Relaxed surfaces of YFeSi2 (Cmcm)

Miller indices refer to the conventional cell with roughly a = 4.0 Å, b = 16.2 Å, c = 3.9 Å. A slab's termination, or an adsorbate's site, needn't be the most stable one. Unless it was free, the lattice is the bulk crystal's, which may come from another functional.

A (010) slab (8 Fe, 16 Si and 8 Y atoms), relaxed in PBEsol with the first 14 atoms held:
32
Lattice="3.9385 0 0 0 7.8878 0 0 0 30.5711" pbc="T T F"
Fe 2.954 0 12.356
Fe 0.985 1.972 12.403
Fe 2.954 3.944 12.356
Fe 0.985 5.916 12.403
Si 2.954 1.972 13.424
Si 2.954 5.916 13.424
Y 0.985 0 14.708
Y 0.985 3.944 14.708
Si 2.954 1.972 15.863
Si 2.954 5.916 15.863
Si 0.985 1.972 17.109
Si 0.985 5.916 17.109
Y 2.954 0 18.264
Y 2.954 3.944 18.264
Si 2.954 4.682 7.604
Si 2.954 7.15 7.604
Si 0.985 3.962 8.757
Si 0.985 7.87 8.757
Y 2.954 1.972 9.968
Y 2.954 5.916 10.287
Si 0.985 0.017 11.269
Si 0.985 3.927 11.269
Si 0.985 1.972 19.536
Si 0.985 5.916 19.536
Fe 0.985 0 20.626
Fe 2.954 1.972 20.604
Fe 0.985 3.944 20.626
Fe 2.954 5.916 20.604
Si 2.954 0 21.759
Si 2.954 3.944 21.759
Y 0.985 1.972 22.625
Y 0.985 5.916 22.625

A (150) slab (10 Fe, 20 Si and 10 Y atoms), relaxed in PBEsol:
40
Lattice="3.9385 0 0 0 12.8324 0 0 0 26.6225" pbc="T T F"
Si 0.985 5.013 7.687
Fe 2.954 10.185 7.803
Si 2.954 12.375 8.094
Y 2.954 7.134 8.324
Si 0.985 9.447 8.423
Y 0.985 1.832 8.517
Si 2.954 4.099 8.604
Fe 0.985 11.689 8.869
Fe 2.954 0.419 10.138
Si 0.985 7.96 10.333
Si 2.954 2.651 10.598
Y 2.954 10.228 10.654
Y 0.985 4.916 10.895
Si 0.985 12.574 10.949
Si 2.954 7.169 11.272
Fe 0.985 1.951 11.38
Fe 2.954 3.42 12.701
Si 0.985 10.995 12.816
Si 2.954 5.619 13.144
Y 2.954 0.431 13.186
Y 0.985 7.948 13.436
Si 0.985 2.761 13.479
Si 2.954 10.217 13.806
Fe 0.985 4.96 13.922
Fe 2.954 6.428 15.243
Si 0.985 1.211 15.35
Y 2.954 3.464 15.727
Si 2.954 8.638 15.673
Si 0.985 5.729 16.025
Y 0.985 10.984 15.968
Si 2.954 0.42 16.29
Fe 0.985 7.961 16.485
Fe 2.954 9.523 17.753
Si 0.985 4.281 18.019
Y 2.954 6.548 18.105
Si 2.954 11.765 18.2
Y 0.985 1.245 18.298
Si 0.985 8.836 18.528
Fe 0.985 11.027 18.819
Si 2.954 3.366 18.936

A (061) slab (10 Fe, 20 Si and 10 Y atoms), relaxed in PBEsol:
40
Lattice="3.9439 0 0 1.9719 14.3895 0 0 0 25.4549" pbc="T T F"
Fe 3.944 6.211 7.802
Si 3.944 4.018 7.949
Si 1.972 13.78 8.083
Y 1.972 1.629 8.182
Si 1.972 11.426 8.185
Si 1.972 6.923 8.513
Y 3.944 9.22 8.637
Fe 1.972 4.656 8.789
Fe 3.944 2.919 9.869
Si 3.944 0.669 10.16
Y 3.944 12.807 10.199
Si 1.972 10.589 10.401
Si 1.972 8.259 10.567
Si 1.972 3.574 10.748
Y 3.944 5.951 10.652
Fe 1.972 1.364 11.049
Fe 1.972 14.121 12.175
Si 1.972 11.911 12.41
Y 3.944 9.575 12.516
Si 1.972 4.979 12.743
Si 1.972 7.305 12.712
Y 3.944 2.708 12.939
Si 1.972 0.372 13.045
Fe 3.944 12.552 13.28
Fe 1.972 10.919 14.406
Si 1.972 8.71 14.707
Y 3.944 6.333 14.803
Si 1.972 4.025 14.888
Si 1.972 1.694 15.053
Si 3.944 11.615 15.295
Y 1.972 13.867 15.255
Fe 3.944 9.364 15.586
Fe 1.972 7.628 16.666
Y 3.944 3.064 16.817
Si 1.972 5.361 16.942
Si 1.972 0.857 17.27
Y 1.972 10.654 17.272
Si 3.944 12.894 17.372
Si 3.944 8.266 17.506
Fe 3.944 6.072 17.653

A (170) slab (12 Fe, 24 Si and 12 Y atoms), relaxed in PBEsol with the first 20 atoms held:
48
Lattice="3.9385 0 0 0 16.0622 0 0 0 27.4154" pbc="T T F"
Si 0.985 7.534 11.604
Si 0.985 2.897 11.683
Y 2.954 5.183 11.699
Fe 0.985 9.775 11.694
Fe 2.954 11.445 12.743
Y 0.985 16.037 12.738
Si 2.954 2.261 12.754
Si 2.954 13.686 12.833
Si 0.985 10.923 13.621
Si 0.985 6.287 13.7
Y 2.954 8.572 13.715
Fe 0.985 13.164 13.711
Si 2.954 1.013 14.85
Y 0.985 3.364 14.755
Si 2.954 5.65 14.77
Fe 2.954 14.835 14.76
Si 0.985 14.312 15.637
Fe 0.985 0.491 15.727
Si 0.985 9.676 15.717
Y 2.954 11.961 15.732
Si 0.985 12.997 7.95
Si 2.954 11.723 8.593
Si 2.954 6.928 8.809
Fe 2.954 4.714 8.863
Y 0.985 9.326 8.878
Si 0.985 15.26 9.319
Si 0.985 4.068 9.582
Fe 0.985 6.361 9.68
Y 2.954 1.694 9.819
Fe 2.954 8.112 10.688
Si 2.954 14.947 10.695
Si 2.954 10.394 10.775
Y 0.985 12.629 10.886
Fe 2.954 2.151 16.792
Y 0.985 6.77 16.793
Si 2.954 9.059 16.77
Si 2.954 4.411 16.853
Y 2.954 15.388 17.624
Si 0.985 1.54 17.742
Fe 0.985 3.854 17.781
Si 0.985 13.123 17.823
Y 0.985 10.198 18.615
Fe 2.954 5.615 18.784
Si 2.954 7.901 18.884
Si 2.954 12.395 18.904
Y 2.954 2.838 19.446
Fe 0.985 7.261 19.602
Si 0.985 5.056 19.676
